Relaxed structures from a DFT study of these cases:
- Mo in place of one Rh atom in the top plane of the Rh(110) surface
- Mo in place of one Rh atom 1.2 Å below the Rh(110) surface
- Mo in place of one Rh atom 4.0 Å below the Rh(110) surface
- Mo in place of one Rh atom 5.2 Å below the Rh(110) surface

They can include metastable forms, forms that only their symmetry keeps from distorting, and reference structures, such as a clean host or a free molecule. Many lattices were held, and may come from another functional. Learned potentials proposed many of the starting structures, and made any amorphous part.

A slab (1 Mo and 47 Rh atoms), relaxed in rev-vdW-DF2 with the first 12 atoms held:
48
Lattice="8.0755 0 0 -2.6918 7.6136 0 0 0 22.9" pbc="T T F"
Rh 5.832 0.634 5.5
Rh 1.346 1.903 5.5
Rh 4.935 3.172 5.5
Rh 0.449 4.441 5.5
Rh 4.038 5.71 5.5
Rh -0.449 6.979 5.5
Rh 0 0 6.846
Rh 3.589 1.269 6.846
Rh -0.897 2.538 6.846
Rh 2.692 3.807 6.846
Rh -1.794 5.076 6.846
Rh 1.794 6.345 6.846
Rh 5.831 0.633 8.141
Rh 1.348 1.904 8.141
Rh 4.937 3.172 8.134
Rh 0.45 4.44 8.139
Rh 4.037 5.711 8.139
Rh -0.45 6.979 8.134
Rh 3.59 1.269 9.539
Rh 7.176 2.54 9.545
Rh 2.692 3.808 9.542
Rh -1.794 5.076 9.517
Rh 1.796 6.343 9.542
Rh -2.689 7.611 9.545
Rh 5.835 0.633 10.827
Rh 1.344 1.904 10.826
Rh 4.943 3.175 10.815
Rh 0.449 4.44 10.82
Rh 4.038 5.711 10.82
Rh -0.456 6.975 10.815
Rh 8.072 0.005 12.2
Rh 3.589 1.269 12.159
Rh -0.894 2.532 12.199
Rh 2.718 3.806 12.177
Rh -1.794 5.075 12.188
Rh 1.769 6.345 12.177
Rh 5.827 0.637 13.57
Rh 1.351 1.901 13.57
Rh 4.954 3.188 13.611
Rh 0.43 4.451 13.607
Rh 4.058 5.7 13.608
Rh -0.467 6.963 13.612
Mo -1.794 5.074 14.684
Rh 3.59 1.268 14.762
Rh -0.904 2.572 14.814
Rh 2.671 3.8 14.778
Rh 1.816 6.351 14.778
Rh 5.391 7.58 14.814

A slab (1 Mo and 47 Rh atoms), relaxed in rev-vdW-DF2 with the first 12 atoms held:
48
Lattice="8.0755 0 0 -2.6918 7.6136 0 0 0 22.9" pbc="T T F"
Rh 5.832 0.634 5.5
Rh 1.346 1.903 5.5
Rh 4.935 3.172 5.5
Rh 0.449 4.441 5.5
Rh 4.038 5.71 5.5
Rh -0.449 6.979 5.5
Rh 0 0 6.846
Rh 3.589 1.269 6.846
Rh -0.897 2.538 6.846
Rh 2.692 3.807 6.846
Rh -1.794 5.076 6.846
Rh 1.794 6.345 6.846
Rh 5.83 0.637 8.141
Rh 1.348 1.906 8.141
Rh 4.935 3.172 8.126
Rh 0.447 4.439 8.141
Rh 4.04 5.708 8.141
Rh -0.449 6.979 8.137
Rh 8.074 0.002 9.533
Rh 3.595 1.274 9.54
Rh 7.169 2.535 9.542
Rh 2.701 3.81 9.542
Rh 6.275 5.07 9.54
Rh 1.796 6.342 9.533
Rh 5.832 0.629 10.82
Rh 1.358 1.903 10.806
Rh 0.437 4.442 10.806
Rh 4.038 5.716 10.819
Rh -0.449 6.979 10.796
Rh 4.935 3.172 10.864
Rh 0.007 0.003 12.178
Rh 3.586 1.275 12.19
Rh -0.895 2.544 12.19
Rh 2.69 3.801 12.19
Rh -1.791 5.07 12.19
Rh 1.788 6.342 12.178
Rh 5.828 0.652 13.539
Rh 4.042 5.693 13.539
Rh -0.449 6.979 13.549
Rh 1.353 1.897 13.568
Mo 4.935 3.172 13.618
Rh 0.441 4.448 13.568
Rh 3.614 1.306 14.794
Rh 7.144 2.552 14.79
Rh 2.727 3.793 14.79
Rh 6.257 5.039 14.794
Rh 1.81 6.352 14.759
Rh 5.369 7.607 14.759

A slab (1 Mo and 47 Rh atoms), relaxed in rev-vdW-DF2 with the first 12 atoms held:
48
Lattice="8.0755 0 0 -2.6918 7.6136 0 0 0 22.9" pbc="T T F"
Rh 5.832 0.634 5.5
Rh 1.346 1.903 5.5
Rh 4.935 3.172 5.5
Rh 0.449 4.441 5.5
Rh 4.038 5.71 5.5
Rh -0.449 6.979 5.5
Rh 0 0 6.846
Rh 3.589 1.269 6.846
Rh -0.897 2.538 6.846
Rh 2.692 3.807 6.846
Rh -1.794 5.076 6.846
Rh 1.794 6.345 6.846
Rh 5.835 0.631 8.142
Rh 1.364 1.9 8.131
Rh 0.43 4.445 8.131
Rh 4.035 5.713 8.142
Rh -0.449 6.979 8.123
Rh 4.935 3.172 8.178
Rh 0.001 -0.001 9.542
Rh 3.596 1.283 9.547
Rh 7.169 2.545 9.546
Rh 2.701 3.8 9.546
Rh 6.274 5.062 9.548
Rh 1.793 6.345 9.542
Rh 5.823 0.665 10.825
Rh 1.341 1.898 10.821
Mo 4.935 3.172 10.836
Rh 0.454 4.447 10.821
Rh 4.047 5.68 10.825
Rh -0.449 6.979 10.819
Rh 0.004 0.002 12.181
Rh 3.593 1.275 12.181
Rh 7.175 2.542 12.181
Rh 2.695 3.803 12.181
Rh 6.277 5.07 12.181
Rh 1.79 6.343 12.181
Rh 4.935 3.173 13.543
Rh 5.833 0.632 13.573
Rh 1.362 1.902 13.597
Rh 0.432 4.443 13.597
Rh 4.037 5.713 13.573
Rh -0.449 6.979 13.63
Rh 8.065 0 14.772
Rh 3.593 1.268 14.777
Rh -0.896 2.534 14.779
Rh 2.69 3.811 14.779
Rh 6.277 5.077 14.777
Rh 1.805 6.345 14.772

A slab (1 Mo and 47 Rh atoms), relaxed in rev-vdW-DF2 with the first 12 atoms held:
48
Lattice="8.0755 0 0 -2.6918 7.6136 0 0 0 22.9" pbc="T T F"
Rh 5.832 0.634 5.5
Rh 1.346 1.903 5.5
Rh 4.935 3.172 5.5
Rh 0.449 4.441 5.5
Rh 4.038 5.71 5.5
Rh -0.449 6.979 5.5
Rh 0 0 6.846
Rh 3.589 1.269 6.846
Rh -0.897 2.538 6.846
Rh 2.692 3.807 6.846
Rh -1.794 5.076 6.846
Rh 1.794 6.345 6.846
Rh 5.832 0.634 8.145
Rh 1.351 1.912 8.149
Rh 4.929 3.177 8.15
Rh 0.455 4.437 8.15
Rh 4.032 5.702 8.149
Rh -0.449 6.98 8.145
Rh 0 0 9.549
Rh 3.578 1.3 9.537
Rh 7.173 2.533 9.544
Mo 2.692 3.807 9.533
Rh -1.789 5.08 9.544
Rh 1.806 6.314 9.537
Rh 5.833 0.635 10.818
Rh 1.353 1.918 10.812
Rh 4.924 3.179 10.815
Rh 0.46 4.435 10.815
Rh 4.031 5.696 10.812
Rh -0.45 6.979 10.818
Rh 0 0 12.212
Rh 3.592 1.266 12.184
Rh -0.876 2.535 12.198
Rh 2.692 3.807 12.168
Rh 6.26 5.078 12.198
Rh 1.792 6.347 12.184
Rh 5.831 0.637 13.57
Rh 1.354 1.909 13.569
Rh 4.931 3.172 13.578
Rh 0.453 4.442 13.578
Rh 4.03 5.705 13.569
Rh -0.447 6.977 13.57
Rh 0 0 14.787
Rh 3.585 1.271 14.775
Rh -0.897 2.539 14.776
Rh 2.692 3.807 14.811
Rh -1.795 5.075 14.776
Rh 1.799 6.342 14.775
